Relaxed structures from a DFT study of one Au atom on free-standing monolayer 1H-MoSe2 with one Se vacancy in the upper face

They can include metastable forms and reference structures, such as a clean host or a free molecule. Learned potentials proposed many of the starting structures, and made any amorphous part.

A slab (AuMo27Se53, net moment 1 μB), relaxed in r2SCAN+rVV10:
81
Lattice="14.8664 8.5831 0 -14.8664 8.5831 0 0 0 17" pbc="T T F"
Se 1.647 2.883 6.716
Se -11.549 8.573 6.715
Se 11.537 8.587 6.736
Se -1.664 14.287 6.736
Se -1.678 2.841 6.752
Se 4.944 2.858 6.758
Se -6.623 5.712 6.773
Se -3.321 5.707 6.775
Se -0.02 5.712 6.771
Se 3.29 5.728 6.761
Se 6.59 5.721 6.763
Se 9.895 5.716 6.767
Se -8.263 8.574 6.761
Se -4.967 8.57 6.774
Se -1.668 8.573 6.774
Se 1.632 8.58 6.773
Se 4.935 8.585 6.774
Se 8.236 8.58 6.768
Se 14.86 8.583 6.773
Se -6.62 11.435 6.763
Se -3.32 11.431 6.768
Se -0.019 11.438 6.777
Se 3.279 11.442 6.775
Se 6.587 11.44 6.774
Se 9.894 11.436 6.777
Se 1.618 14.298 6.752
Se 4.934 14.299 6.771
Mo 1.699 0.984 8.343
Mo -3.315 3.798 8.432
Mo -0.013 3.785 8.411
Mo 3.284 3.816 8.408
Mo 6.595 3.811 8.417
Mo -8.276 6.672 8.425
Mo -4.97 6.662 8.433
Mo -1.669 6.664 8.431
Mo 1.637 6.668 8.425
Mo 4.939 6.672 8.426
Mo 8.24 6.673 8.422
Mo 11.565 6.681 8.41
Mo -9.923 9.524 8.408
Mo -6.622 9.529 8.426
Mo -3.318 9.528 8.432
Mo -0.02 9.529 8.433
Mo 3.281 9.536 8.433
Mo 6.589 9.534 8.432
Mo 9.895 9.52 8.427
Mo 13.166 9.504 8.392
Mo -4.971 12.388 8.422
Mo -1.677 12.398 8.427
Mo 1.629 12.401 8.432
Mo 4.934 12.393 8.431
Mo 8.239 12.39 8.433
Mo -0.055 15.24 8.393
Mo 3.268 15.268 8.411
Se -1.648 2.81 10.067
Se 1.633 2.827 10.062
Se 4.937 2.854 10.064
Se -6.629 5.716 10.088
Se -3.316 5.706 10.091
Se -0.015 5.696 10.074
Se 3.287 5.71 10.08
Se 6.592 5.714 10.08
Se 9.903 5.721 10.068
Se -11.604 8.589 10.063
Se -8.281 8.58 10.08
Se -4.973 8.574 10.087
Se -1.669 8.571 10.091
Se 1.632 8.572 10.088
Se 4.936 8.578 10.087
Se 8.242 8.574 10.086
Se 11.563 8.561 10.084
Se -6.625 11.44 10.08
Se -3.323 11.44 10.086
Se -0.023 11.441 10.086
Se 3.28 11.447 10.091
Se 6.585 11.441 10.091
Se 9.894 11.431 10.086
Se -1.674 14.322 10.084
Se 1.607 14.34 10.068
Se 4.922 14.311 10.074
Au -0.003 0.002 10.285

A slab (AuMo27Se53, net moment 1 μB), relaxed in r2SCAN+rVV10:
81
Lattice="14.8664 8.5831 0 -14.8664 8.5831 0 0 0 17" pbc="T T F"
Se -1.646 2.878 6.716
Se -11.535 8.582 6.735
Se 11.55 8.569 6.716
Se 1.666 14.281 6.735
Se 1.679 2.836 6.751
Se -4.943 2.853 6.759
Se -9.893 5.711 6.767
Se -6.588 5.716 6.764
Se -3.289 5.723 6.761
Se 0.021 5.707 6.771
Se 3.322 5.702 6.775
Se 6.624 5.707 6.773
Se -14.859 8.578 6.772
Se -8.235 8.575 6.768
Se -4.934 8.58 6.775
Se -1.631 8.575 6.773
Se 1.67 8.568 6.774
Se 4.969 8.565 6.775
Se 8.265 8.569 6.761
Se -9.892 11.431 6.777
Se -6.586 11.435 6.774
Se -3.278 11.437 6.774
Se 0.02 11.433 6.777
Se 3.322 11.426 6.768
Se 6.622 11.43 6.763
Se -4.933 14.294 6.771
Se -1.617 14.293 6.751
Mo -1.697 0.979 8.343
Mo -6.593 3.806 8.418
Mo -3.283 3.811 8.408
Mo 0.015 3.78 8.41
Mo 3.317 3.793 8.431
Mo -11.564 6.675 8.409
Mo -8.238 6.668 8.423
Mo -4.937 6.667 8.426
Mo -1.636 6.663 8.425
Mo 1.671 6.659 8.431
Mo 4.972 6.657 8.433
Mo 8.278 6.667 8.425
Mo -13.165 9.499 8.391
Mo -9.894 9.515 8.427
Mo -6.588 9.529 8.432
Mo -3.28 9.531 8.433
Mo 0.022 9.524 8.433
Mo 3.319 9.523 8.432
Mo 6.623 9.524 8.426
Mo 9.924 9.519 8.408
Mo -8.238 12.384 8.433
Mo -4.932 12.388 8.431
Mo -1.628 12.396 8.431
Mo 1.679 12.393 8.426
Mo 4.972 12.383 8.423
Mo 0.057 15.234 8.391
Mo -3.267 15.262 8.41
Se -4.935 2.849 10.065
Se -1.632 2.823 10.063
Se 1.649 2.805 10.066
Se -9.902 5.716 10.068
Se -6.591 5.709 10.081
Se -3.285 5.705 10.08
Se 0.016 5.69 10.074
Se 3.317 5.7 10.09
Se 6.631 5.711 10.088
Se -11.562 8.556 10.083
Se -8.241 8.569 10.086
Se -4.935 8.573 10.088
Se -1.631 8.567 10.088
Se 1.67 8.566 10.091
Se 4.974 8.569 10.087
Se 8.282 8.575 10.08
Se 11.605 8.584 10.062
Se -9.893 11.426 10.085
Se -6.584 11.436 10.091
Se -3.279 11.442 10.09
Se 0.024 11.436 10.085
Se 3.325 11.434 10.086
Se 6.626 11.435 10.081
Se -4.921 14.306 10.074
Se -1.605 14.334 10.066
Se 1.675 14.317 10.083
Au -14.861 8.579 10.284

A slab (AuMo27Se53, net moment 1 μB), relaxed in r2SCAN+rVV10:
81
Lattice="14.8664 8.5831 0 -14.8664 8.5831 0 0 0 17" pbc="T T F"
Au 0.117 0.075 5.7
Se -1.684 2.909 7.88
Se 1.674 2.857 7.922
Se -11.555 8.605 7.921
Se 11.524 8.586 7.903
Se -1.669 14.271 7.903
Se 1.677 14.254 7.879
Se -4.968 2.869 7.966
Se 4.958 2.863 7.985
Se -9.905 5.72 7.96
Se -6.612 5.728 7.974
Se -3.319 5.743 7.964
Se 0 5.729 7.961
Se 3.309 5.719 7.977
Se 6.605 5.718 7.985
Se 9.905 5.719 7.966
Se -8.259 8.59 7.977
Se -4.964 8.589 7.986
Se -1.657 8.585 7.973
Se 1.655 8.577 7.974
Se 4.956 8.573 7.986
Se 8.244 8.58 7.968
Se -6.612 11.445 7.985
Se -3.314 11.433 7.968
Se 0 11.43 7.966
Se 3.314 11.421 7.964
Se 6.606 11.439 7.973
Se 14.847 8.573 8.072
Mo -1.69 1.032 9.5
Mo 1.647 0.951 9.548
Mo 0.048 15.188 9.499
Mo -6.613 3.82 9.628
Mo -3.295 3.825 9.606
Mo -0.007 3.781 9.58
Mo 3.288 3.806 9.628
Mo 6.606 3.814 9.644
Mo -8.265 6.681 9.628
Mo -4.962 6.678 9.637
Mo -1.659 6.673 9.623
Mo 1.653 6.668 9.629
Mo 4.954 6.667 9.645
Mo 8.261 6.679 9.632
Mo 11.588 6.691 9.586
Mo -9.927 9.529 9.627
Mo -6.617 9.54 9.644
Mo -3.305 9.539 9.638
Mo 0.001 9.53 9.628
Mo 3.302 9.53 9.637
Mo 6.608 9.535 9.638
Mo 9.912 9.532 9.607
Mo -4.952 12.399 9.632
Mo -1.655 12.402 9.607
Mo 1.665 12.401 9.606
Mo 4.95 12.393 9.622
Mo 3.271 15.271 9.579
Se 11.641 8.604 11.227
Se -1.595 14.363 11.227
Se -1.625 2.819 11.253
Se 1.599 2.794 11.254
Se -4.944 2.858 11.266
Se 4.939 2.852 11.289
Se -6.618 5.722 11.291
Se -3.302 5.713 11.283
Se -0.005 5.685 11.258
Se 3.291 5.705 11.295
Se 6.615 5.723 11.3
Se 9.946 5.742 11.267
Se -11.647 8.572 11.254
Se -8.28 8.581 11.294
Se -4.958 8.585 11.297
Se -1.649 8.577 11.288
Se 1.646 8.574 11.292
Se 4.956 8.58 11.298
Se 8.277 8.588 11.287
Se -6.603 11.451 11.3
Se -3.291 11.458 11.287
Se 0.003 11.457 11.266
Se 3.296 11.451 11.283
Se 6.603 11.45 11.288
Se 4.921 14.32 11.258
Se 1.629 14.35 11.252

A slab (AuMo27Se53, net moment 1 μB), relaxed in r2SCAN+rVV10:
81
Lattice="14.8664 8.5831 0 -14.8664 8.5831 0 0 0 17" pbc="T T F"
Au -0.01 2.059 5.76
Se -0.001 0.001 7.736
Se -1.666 2.837 7.842
Se 1.665 2.838 7.842
Se -11.573 8.603 7.847
Se 11.572 8.603 7.847
Se -4.964 2.865 7.912
Se 4.962 2.865 7.912
Se -6.611 5.724 7.924
Se -3.313 5.718 7.915
Se -0.001 5.721 7.891
Se 3.312 5.718 7.916
Se 6.609 5.724 7.924
Se -8.264 8.588 7.917
Se -4.959 8.583 7.931
Se -1.656 8.579 7.921
Se 1.654 8.579 7.92
Se 4.957 8.583 7.93
Se 8.262 8.588 7.916
Se -6.605 11.443 7.923
Se -3.299 11.441 7.916
Se -0.001 11.435 7.911
Se 3.297 11.441 7.916
Se 6.603 11.443 7.923
Se -4.954 14.304 7.901
Se -1.626 14.296 7.856
Se 1.624 14.296 7.856
Se 4.952 14.304 7.901
Mo -1.567 0.91 9.444
Mo 1.566 0.91 9.444
Mo -0.001 3.767 9.504
Mo -3.262 15.28 9.514
Mo -0.001 15.341 9.463
Mo 3.26 15.28 9.514
Mo -3.303 3.798 9.567
Mo 3.301 3.798 9.567
Mo -8.274 6.681 9.571
Mo -4.956 6.671 9.584
Mo -1.652 6.659 9.566
Mo 1.65 6.659 9.566
Mo 4.955 6.671 9.584
Mo 8.272 6.681 9.571
Mo -9.941 9.538 9.556
Mo -6.616 9.538 9.583
Mo -3.301 9.539 9.582
Mo -0.001 9.534 9.575
Mo 3.3 9.539 9.582
Mo 6.614 9.538 9.583
Mo 9.939 9.538 9.555
Mo -8.258 12.397 9.579
Mo -4.944 12.404 9.571
Mo -1.64 12.414 9.558
Mo 1.638 12.414 9.558
Mo 4.943 12.404 9.571
Mo 8.256 12.397 9.579
Se -1.597 2.762 11.161
Se 1.595 2.762 11.161
Se -6.621 5.724 11.235
Se -3.294 5.698 11.232
Se -0.001 5.664 11.196
Se 3.292 5.698 11.232
Se 6.62 5.724 11.235
Se 9.959 5.749 11.203
Se -11.687 8.587 11.164
Se -8.294 8.586 11.228
Se -4.958 8.583 11.24
Se -1.649 8.568 11.231
Se 1.647 8.568 11.231
Se 4.956 8.583 11.24
Se 8.292 8.586 11.227
Se 11.685 8.587 11.164
Se -9.924 11.433 11.228
Se 9.922 11.433 11.228
Se -6.599 11.452 11.236
Se -3.287 11.465 11.23
Se -0.001 11.457 11.224
Se 3.285 11.465 11.229
Se 6.598 11.452 11.235
Se 4.906 14.332 11.203
Se -1.594 14.397 11.171
Se 1.593 14.396 11.171

A slab (AuMo27Se53, net moment 1 μB), relaxed in r2SCAN+rVV10:
81
Lattice="14.8664 8.5831 0 -14.8664 8.5831 0 0 0 17" pbc="T T F"
Au 12.999 7.504 5.761
Se -14.843 8.572 7.735
Se -1.642 2.832 7.846
Se 11.6 8.595 7.84
Se -1.602 14.294 7.84
Se 1.652 14.292 7.846
Se 1.694 2.83 7.855
Se -4.942 2.855 7.911
Se -9.89 5.713 7.901
Se -6.587 5.714 7.923
Se -3.285 5.704 7.916
Se 0.023 5.709 7.9
Se 3.33 5.707 7.916
Se 6.63 5.714 7.92
Se -11.548 8.599 7.856
Se -8.238 8.578 7.916
Se -4.933 8.569 7.93
Se -1.631 8.568 7.924
Se 1.675 8.569 7.923
Se 4.975 8.574 7.93
Se 8.279 8.581 7.914
Se -9.883 11.436 7.91
Se -6.582 11.431 7.92
Se -3.275 11.426 7.915
Se 0.022 11.423 7.912
Se 3.318 11.433 7.916
Se 6.625 11.434 7.924
Se -4.933 14.294 7.889
Mo 13.317 9.474 9.442
Mo 0.017 15.343 9.443
Mo 0.024 3.756 9.513
Mo -11.581 6.69 9.514
Mo -13.266 9.483 9.461
Mo -3.241 15.27 9.502
Mo -6.587 3.806 9.578
Mo -3.269 3.777 9.554
Mo 3.317 3.783 9.558
Mo -1.628 6.649 9.57
Mo -8.249 6.671 9.571
Mo -4.932 6.657 9.583
Mo 1.673 6.651 9.571
Mo 4.976 6.66 9.581
Mo 8.295 6.672 9.565
Mo -9.911 9.528 9.558
Mo -6.59 9.526 9.582
Mo -3.279 9.527 9.583
Mo 0.023 9.523 9.579
Mo 3.32 9.531 9.583
Mo 6.632 9.527 9.583
Mo 9.946 9.533 9.565
Mo -8.236 12.387 9.575
Mo -4.92 12.395 9.565
Mo -1.617 12.395 9.566
Mo 1.657 12.411 9.555
Mo 4.965 12.396 9.571
Se -1.572 2.741 11.162
Se -4.919 2.844 11.227
Se 1.622 2.752 11.17
Se -9.937 5.739 11.203
Se -6.597 5.714 11.235
Se -3.268 5.679 11.227
Se 0.022 5.654 11.203
Se 3.316 5.684 11.229
Se 6.643 5.714 11.23
Se -11.651 8.576 11.17
Se -8.265 8.576 11.229
Se -4.934 8.57 11.239
Se -1.626 8.559 11.234
Se 1.671 8.56 11.235
Se 4.975 8.572 11.239
Se 8.307 8.574 11.23
Se 11.698 8.573 11.159
Se -9.901 11.426 11.224
Se -6.575 11.443 11.23
Se 0.024 11.449 11.228
Se 6.62 11.442 11.234
Se -3.267 11.454 11.231
Se 3.305 11.46 11.227
Se -4.884 14.322 11.195
Se -1.572 14.392 11.16
Se 1.608 14.398 11.163

A slab (AuMo27Se53, net moment 1 μB), relaxed in r2SCAN+rVV10:
81
Lattice="14.8664 8.5831 0 -14.8664 8.5831 0 0 0 17" pbc="T T F"
Au -13.223 7.639 5.752
Se -14.862 8.579 7.742
Se -11.573 8.606 7.847
Se 1.625 14.302 7.847
Se -1.675 2.842 7.862
Se 1.664 2.842 7.853
Se -4.965 2.865 7.919
Se 4.962 2.865 7.92
Se -9.911 5.722 7.897
Se -6.609 5.726 7.928
Se -3.31 5.72 7.924
Se -0.003 5.72 7.909
Se 3.306 5.716 7.924
Se 6.607 5.725 7.931
Se 9.91 5.724 7.908
Se -8.258 8.592 7.923
Se -4.955 8.585 7.939
Se -1.655 8.581 7.931
Se 1.651 8.579 7.931
Se 4.953 8.581 7.938
Se 8.257 8.589 7.924
Se 11.565 8.611 7.862
Se -6.605 11.445 7.932
Se -3.298 11.445 7.924
Se -0.001 11.436 7.918
Se 3.296 11.438 7.922
Se 6.602 11.443 7.928
Se -1.63 14.304 7.853
Mo -13.292 9.482 9.449
Mo 0.006 15.352 9.45
Mo -0.004 3.765 9.52
Mo -11.605 6.699 9.508
Mo 11.602 6.702 9.52
Mo 13.283 9.495 9.468
Mo -6.611 3.816 9.583
Mo -3.297 3.796 9.566
Mo 3.289 3.789 9.562
Mo 6.607 3.816 9.587
Mo -8.274 6.683 9.573
Mo -4.955 6.672 9.59
Mo -1.653 6.662 9.579
Mo 1.648 6.661 9.578
Mo 4.952 6.668 9.591
Mo 8.269 6.682 9.579
Mo -9.927 9.542 9.573
Mo -6.612 9.539 9.592
Mo -3.299 9.543 9.591
Mo -0.003 9.536 9.586
Mo 3.298 9.539 9.591
Mo 6.61 9.538 9.59
Mo 9.929 9.539 9.566
Mo -4.945 12.407 9.578
Mo -1.637 12.423 9.562
Mo 1.638 12.409 9.572
Mo 4.941 12.406 9.573
Se -1.603 2.763 11.176
Se 1.593 2.75 11.169
Se -4.945 2.854 11.232
Se 4.938 2.854 11.235
Se -6.623 5.726 11.239
Se -3.295 5.696 11.237
Se -0.002 5.664 11.21
Se 3.288 5.69 11.235
Se 6.617 5.725 11.243
Se -9.962 5.751 11.202
Se 9.959 5.751 11.21
Se -11.677 8.582 11.168
Se -8.286 8.585 11.239
Se -4.955 8.584 11.248
Se -1.65 8.572 11.243
Se 1.646 8.57 11.242
Se 4.953 8.581 11.248
Se 8.285 8.587 11.238
Se 11.67 8.588 11.177
Se -6.599 11.455 11.243
Se -3.284 11.472 11.235
Se -0.004 11.461 11.234
Se 3.287 11.466 11.238
Se 6.595 11.455 11.239
Se -1.587 14.409 11.169
Se 1.594 14.403 11.168

A slab (AuMo27Se53, net moment 1 μB), relaxed in r2SCAN+rVV10:
81
Lattice="14.8664 8.5831 0 -14.8664 8.5831 0 0 0 17" pbc="T T F"
Se -1.671 2.885 6.722
Se 11.554 8.591 6.742
Se -1.657 14.292 6.736
Se 1.668 14.275 6.717
Se 1.659 2.848 6.751
Se -4.96 2.866 6.772
Se 4.952 2.859 6.786
Se -9.911 5.723 6.773
Se -6.611 5.727 6.773
Se -3.312 5.736 6.768
Se 0 5.722 6.773
Se 3.306 5.716 6.778
Se 6.608 5.719 6.782
Se 9.914 5.725 6.775
Se -11.572 8.597 6.753
Se -8.266 8.589 6.779
Se -4.963 8.589 6.78
Se -1.655 8.585 6.772
Se 1.655 8.578 6.771
Se 4.959 8.575 6.78
Se 8.258 8.583 6.774
Se 14.852 8.574 6.774
Se -6.611 11.447 6.782
Se -3.307 11.442 6.771
Se 0.001 11.438 6.768
Se 3.313 11.43 6.766
Se 6.609 11.441 6.773
Mo -1.672 1.018 8.37
Mo 1.643 0.955 8.402
Mo -6.61 3.82 8.43
Mo -3.298 3.826 8.42
Mo -0.008 3.792 8.412
Mo 3.292 3.808 8.437
Mo 6.606 3.815 8.442
Mo -8.262 6.679 8.433
Mo -4.96 6.679 8.434
Mo -1.658 6.677 8.427
Mo 1.653 6.673 8.431
Mo 4.956 6.669 8.44
Mo 8.262 6.678 8.435
Mo 11.582 6.687 8.415
Mo -9.924 9.532 8.438
Mo -6.615 9.541 8.44
Mo -3.304 9.54 8.434
Mo 0.002 9.532 8.427
Mo 3.305 9.531 8.433
Mo 6.611 9.536 8.436
Mo 9.915 9.538 8.424
Mo -4.953 12.4 8.434
Mo -1.652 12.4 8.419
Mo 1.665 12.397 8.417
Mo 4.953 12.393 8.427
Mo 0.041 15.2 8.36
Mo 3.28 15.264 8.412
Se 1.62 2.834 10.08
Se -4.951 2.866 10.079
Se -1.643 2.858 10.084
Se 4.948 2.858 10.095
Se -6.612 5.724 10.092
Se -3.305 5.724 10.088
Se -0.003 5.707 10.074
Se 3.297 5.716 10.095
Se 6.612 5.723 10.097
Se 9.93 5.733 10.081
Se -11.607 8.572 10.077
Se -8.269 8.582 10.096
Se -4.957 8.587 10.093
Se -1.65 8.582 10.088
Se 1.65 8.579 10.09
Se 4.958 8.581 10.093
Se 8.27 8.586 10.091
Se 11.606 8.599 10.062
Se -6.604 11.449 10.097
Se 0.005 11.447 10.075
Se 3.303 11.443 10.086
Se 6.606 11.447 10.089
Se -3.296 11.452 10.089
Se -1.616 14.332 10.059
Se 1.649 14.314 10.08
Se 4.939 14.311 10.075
Au -0.026 17.15 10.283

A slab (AuMo27Se53, net moment 1 μB), relaxed in r2SCAN+rVV10:
81
Lattice="14.8664 8.5831 0 -14.8664 8.5831 0 0 0 17" pbc="T T F"
Au 0.016 2.201 5.759
Se 0 17.137 7.736
Se -1.666 2.81 7.841
Se 1.665 2.81 7.842
Se -11.572 8.576 7.847
Se 11.571 8.576 7.847
Se -6.61 5.698 7.925
Se -3.313 5.693 7.916
Se 0 5.695 7.891
Se 3.313 5.693 7.916
Se 6.61 5.698 7.925
Se -8.263 8.563 7.918
Se -4.958 8.557 7.931
Se -1.655 8.554 7.921
Se 1.655 8.554 7.921
Se 4.958 8.558 7.931
Se 8.263 8.563 7.918
Se -9.902 11.422 7.913
Se -6.604 11.417 7.924
Se -3.298 11.416 7.917
Se 0 11.41 7.911
Se 3.298 11.416 7.917
Se 6.604 11.417 7.924
Se 9.903 11.422 7.913
Se -4.954 14.278 7.902
Se -1.625 14.272 7.856
Se 1.625 14.272 7.856
Se 4.954 14.278 7.902
Mo -13.299 9.466 9.444
Mo 13.299 9.466 9.443
Mo 0 3.741 9.504
Mo -3.262 15.254 9.514
Mo 0 15.317 9.461
Mo 3.262 15.254 9.514
Mo -3.303 3.772 9.567
Mo 3.304 3.773 9.567
Mo -4.955 6.646 9.585
Mo -1.651 6.633 9.566
Mo 1.651 6.633 9.566
Mo 4.956 6.646 9.585
Mo -8.273 6.655 9.572
Mo 8.273 6.655 9.572
Mo -9.94 9.513 9.556
Mo -6.615 9.513 9.584
Mo -3.301 9.514 9.583
Mo 0 9.509 9.576
Mo 3.301 9.514 9.583
Mo 6.615 9.513 9.584
Mo 9.94 9.513 9.556
Mo -8.256 12.371 9.58
Mo -4.944 12.378 9.572
Mo -1.639 12.389 9.559
Mo 1.639 12.389 9.559
Mo 4.944 12.378 9.572
Mo 8.257 12.371 9.58
Se -1.596 2.735 11.161
Se 1.596 2.735 11.16
Se 0 5.638 11.197
Se -6.62 5.699 11.236
Se -3.293 5.672 11.232
Se 3.293 5.672 11.232
Se 6.62 5.699 11.236
Se -1.648 8.543 11.231
Se 1.648 8.542 11.231
Se -11.686 8.561 11.164
Se -8.294 8.561 11.229
Se -4.957 8.558 11.241
Se 4.957 8.558 11.241
Se 8.294 8.561 11.229
Se 11.686 8.561 11.164
Se -9.923 11.408 11.229
Se -6.598 11.426 11.237
Se -3.286 11.44 11.23
Se 0 11.432 11.225
Se 3.286 11.44 11.23
Se 6.598 11.426 11.236
Se 9.923 11.408 11.229
Se -4.906 14.306 11.204
Se 4.907 14.306 11.204
Se -1.593 14.372 11.171
Se 1.593 14.372 11.171

A slab (AuMo27Se53, net moment 1 μB), relaxed in r2SCAN+rVV10:
81
Lattice="14.8664 8.5831 0 -14.8664 8.5831 0 0 0 17" pbc="T T F"
Au -1.909 16.046 5.759
Se 0.025 0.013 7.737
Se -1.642 2.856 7.847
Se 11.6 8.619 7.841
Se -1.601 14.318 7.841
Se 1.653 14.315 7.847
Se -4.941 2.878 7.913
Se 1.694 2.853 7.857
Se 4.984 2.877 7.911
Se -9.889 5.736 7.902
Se -6.586 5.737 7.925
Se -3.285 5.728 7.918
Se 0.024 5.733 7.902
Se 3.33 5.73 7.917
Se 6.63 5.738 7.922
Se 9.934 5.734 7.891
Se -11.548 8.622 7.857
Se -8.238 8.601 7.917
Se -4.933 8.592 7.932
Se -1.631 8.591 7.926
Se 1.676 8.592 7.925
Se 4.976 8.597 7.932
Se 8.279 8.604 7.916
Se -3.274 11.45 7.916
Se 0.023 11.446 7.913
Se -6.581 11.455 7.922
Se 3.319 11.456 7.918
Se 6.626 11.457 7.926
Mo -1.549 0.915 9.443
Mo 0.019 15.366 9.444
Mo 1.601 0.923 9.462
Mo 0.025 3.78 9.515
Mo -11.58 6.713 9.515
Mo 11.626 6.711 9.504
Mo -6.586 3.829 9.58
Mo -3.269 3.8 9.557
Mo 3.317 3.806 9.559
Mo 6.631 3.828 9.576
Mo -8.249 6.695 9.573
Mo -4.931 6.68 9.585
Mo -1.628 6.673 9.572
Mo 1.674 6.674 9.573
Mo 4.976 6.683 9.583
Mo 8.296 6.695 9.567
Mo -6.59 9.55 9.583
Mo 0.024 9.547 9.581
Mo -9.911 9.552 9.559
Mo -3.278 9.55 9.585
Mo 3.32 9.554 9.585
Mo 6.633 9.551 9.585
Mo 9.947 9.556 9.567
Mo -4.92 12.419 9.567
Mo -1.616 12.418 9.567
Mo 1.658 12.434 9.557
Mo 4.966 12.419 9.572
Se -1.572 2.764 11.164
Se 1.622 2.775 11.171
Se -4.918 2.867 11.229
Se 4.966 2.866 11.225
Se -6.597 5.738 11.237
Se -3.268 5.702 11.229
Se 0.023 5.678 11.205
Se 3.316 5.707 11.231
Se 6.644 5.738 11.231
Se -9.937 5.763 11.205
Se 9.983 5.763 11.197
Se -11.651 8.599 11.171
Se -8.265 8.6 11.231
Se -4.934 8.593 11.241
Se -1.626 8.582 11.236
Se 1.671 8.583 11.237
Se 4.976 8.596 11.241
Se 8.307 8.597 11.232
Se 11.699 8.597 11.161
Se -6.575 11.467 11.231
Se -3.267 11.477 11.232
Se 0.025 11.472 11.23
Se 3.305 11.484 11.229
Se 6.62 11.466 11.236
Se -1.571 14.415 11.161
Se 1.609 14.422 11.164
